Relaxed structures: Fd-3m ZnRh2O4(100) on I-42m Cu2CdGeTe4(001)

1 cell of ZnRh2O4(100) on 1 of Cu2CdGeTe4(001), with [011] along [100]; the film is strained by +2.3% and +2.3% in the plane and −2.8% along its normal. The learned potential PET-MAD placed the film on the substrate, for up to three pairs of terminations. DFT then relaxed up to 6 Å on each side of the interface, with the rest of the substrate held and the rest of the film rigid, and the same atoms of each slab alone.

The interface (4 Cd, 8 Cu, 4 Ge, 44 O, 22 Rh, 16 Te and 11 Zn atoms), relaxed in r2SCAN+rVV10:
109
Lattice="6.1527 0 0 0 6.1527 0 0 0 60.48" pbc="T T F"
Cu 3.08 0.031 7.717
Te 4.927 1.585 7.758
Te 1.264 4.595 7.759
Cd 3.074 3.067 9.333
Ge 6.15 6.15 9.448
Te 1.471 1.457 11.058
Te 4.674 4.692 11.056
Cu 3.076 0 12.39
Cu 0 3.076 12.39
Te 4.527 1.626 13.731
Te 1.626 4.527 13.731
Cd 0 0 15.375
Ge 3.076 3.076 15.375
Te 1.626 1.626 17.019
Te 4.527 4.527 17.019
Cu 3.076 0 18.36
Cu 0 3.076 18.36
Te 4.702 1.45 19.7
Te 1.45 4.702 19.7
Ge 0 0 21.344
Cd 3.076 3.076 21.344
Te 1.45 1.45 22.988
Te 4.702 4.702 22.988
Cu 3.076 0 24.328
Cu 0 3.076 24.328
Te 1.685 4.449 25.641
Te 4.474 1.722 25.693
Cd 6.113 6.066 27.012
Ge 3.272 3.356 27.433
Te 4.232 5.309 29.033
Te 1.46 1.101 29.078
Rh 2.995 3.011 29.755
O 4.56 1.748 29.941
Cu 6 2.904 29.938
O 1.254 4.095 29.877
Zn 1.284 5.583 31.095
Rh 4.405 1.397 31.93
O 3.01 2.898 31.921
Rh 4.363 4.424 31.889
O 3.002 5.964 31.976
O 5.741 5.964 31.986
O 5.732 2.909 32.056
Zn 1.308 2.865 32.983
O 4.386 4.575 33.926
O 1.312 1.159 34.033
O 4.37 1.16 33.972
O 1.309 4.587 34.022
Rh 2.847 5.95 33.995
Rh 5.915 5.953 34
Zn 4.394 2.866 35.008
O 2.687 5.95 36.035
O 6.09 5.961 36.035
Rh 1.312 1.34 36.062
O 2.685 2.872 36.09
O 6.092 2.885 36.093
Rh 1.312 4.417 36.064
Zn 4.389 5.956 37.098
O 1.309 1.505 38.101
Rh 2.852 2.879 38.13
Rh 5.93 2.881 38.131
O 1.321 4.253 38.103
O 4.385 1.507 38.16
O 4.397 4.253 38.158
Zn 1.314 5.956 39.164
Rh 4.389 1.341 40.197
O 3.014 2.884 40.168
O 5.763 2.874 40.168
Rh 4.389 4.416 40.195
O 5.762 5.948 40.223
O 3.016 5.961 40.226
Zn 1.312 2.88 41.231
O 4.397 1.177 42.236
O 4.385 4.581 42.234
O 1.32 1.177 42.291
O 1.309 4.583 42.293
Rh 2.853 5.957 42.264
Rh 5.929 5.955 42.263
Zn 4.39 2.88 43.298
Rh 1.312 1.34 44.328
Rh 1.312 4.417 44.331
O 2.687 5.95 44.302
O 6.09 5.961 44.301
O 2.685 2.872 44.357
O 6.092 2.885 44.359
Zn 4.389 5.956 45.364
O 1.309 1.505 46.367
O 4.385 1.507 46.426
Rh 2.852 2.879 46.396
Rh 5.93 2.881 46.397
O 1.321 4.253 46.37
O 4.397 4.253 46.424
Zn 1.333 5.96 47.436
O 3.035 2.873 48.429
O 5.769 2.87 48.435
Rh 4.396 1.329 48.464
Rh 4.395 4.413 48.454
O 3.038 5.954 48.472
O 5.744 5.954 48.463
Zn 1.343 2.713 49.462
O 1.324 1.057 50.431
O 4.426 1.109 50.523
O 1.308 4.507 50.506
O 4.409 4.533 50.471
Rh 5.99 5.873 50.517
Rh 2.834 5.896 50.564
Zn 4.742 2.799 51.379
O 2.466 5.614 52.419
Rh 0.983 4.542 52.493
O 5.827 3.294 52.797

The strained slab of Fd-3m ZnRh2O4(100) alone (44 O, 22 Rh and 11 Zn atoms), relaxed in r2SCAN+rVV10:
77
Lattice="6.1527 0 0 0 6.1527 0 0 0 38.4" pbc="T T F"
O 1.776 4.502 7.677
Rh 3.025 3.167 7.921
O 4.115 1.676 8.002
Zn 1.19 5.554 9.079
Rh 4.31 1.358 9.86
O 2.903 2.888 9.894
Rh 4.269 4.354 9.934
O 5.673 5.94 9.918
O 2.934 5.954 9.953
O 5.607 2.862 10.065
Zn 1.142 2.866 10.98
O 1.301 1.173 12.001
O 4.372 1.17 11.96
O 1.296 4.593 11.988
O 4.383 4.621 11.952
Rh 2.835 5.971 11.972
Rh 5.904 5.969 11.968
Zn 4.396 2.873 12.988
Rh 1.312 1.354 14.033
Rh 1.312 4.432 14.035
O 2.686 5.965 14.006
O 6.09 5.975 14.005
O 2.685 2.887 14.061
O 6.091 2.9 14.064
Zn 4.388 5.971 15.069
O 1.308 1.52 16.072
O 4.385 1.522 16.13
Rh 2.852 2.894 16.101
Rh 5.929 2.895 16.102
O 1.32 4.268 16.074
O 4.396 4.268 16.129
Zn 1.313 5.971 17.135
O 3.014 2.899 18.139
O 5.763 2.889 18.139
Rh 4.388 1.356 18.168
Rh 4.388 4.431 18.166
O 3.015 5.976 18.197
O 5.761 5.963 18.194
Zn 1.312 2.895 19.202
O 4.396 1.192 20.207
O 4.385 4.596 20.205
Rh 2.853 5.972 20.235
Rh 5.928 5.97 20.234
O 1.32 1.191 20.262
O 1.308 4.598 20.264
Zn 4.389 2.895 21.268
Rh 1.312 1.354 22.299
O 2.685 2.887 22.327
O 6.091 2.9 22.33
Rh 1.312 4.432 22.302
O 2.686 5.965 22.272
O 6.09 5.975 22.272
Zn 4.388 5.971 23.335
O 1.308 1.52 24.338
O 1.32 4.268 24.34
O 4.385 1.522 24.397
Rh 2.852 2.894 24.367
Rh 5.929 2.895 24.368
O 4.396 4.268 24.395
Zn 1.332 5.974 25.407
Rh 4.395 1.344 26.435
O 3.034 2.888 26.4
O 5.769 2.885 26.405
Rh 4.394 4.428 26.425
O 3.037 5.969 26.443
O 5.744 5.969 26.433
Zn 1.342 2.728 27.433
O 1.323 1.071 28.402
O 4.408 4.547 28.441
O 4.426 1.124 28.494
O 1.308 4.522 28.477
Rh 2.833 5.911 28.535
Rh 5.99 5.888 28.488
Zn 4.742 2.814 29.35
O 2.465 5.629 30.39
Rh 0.983 4.556 30.464
O 5.826 3.308 30.768
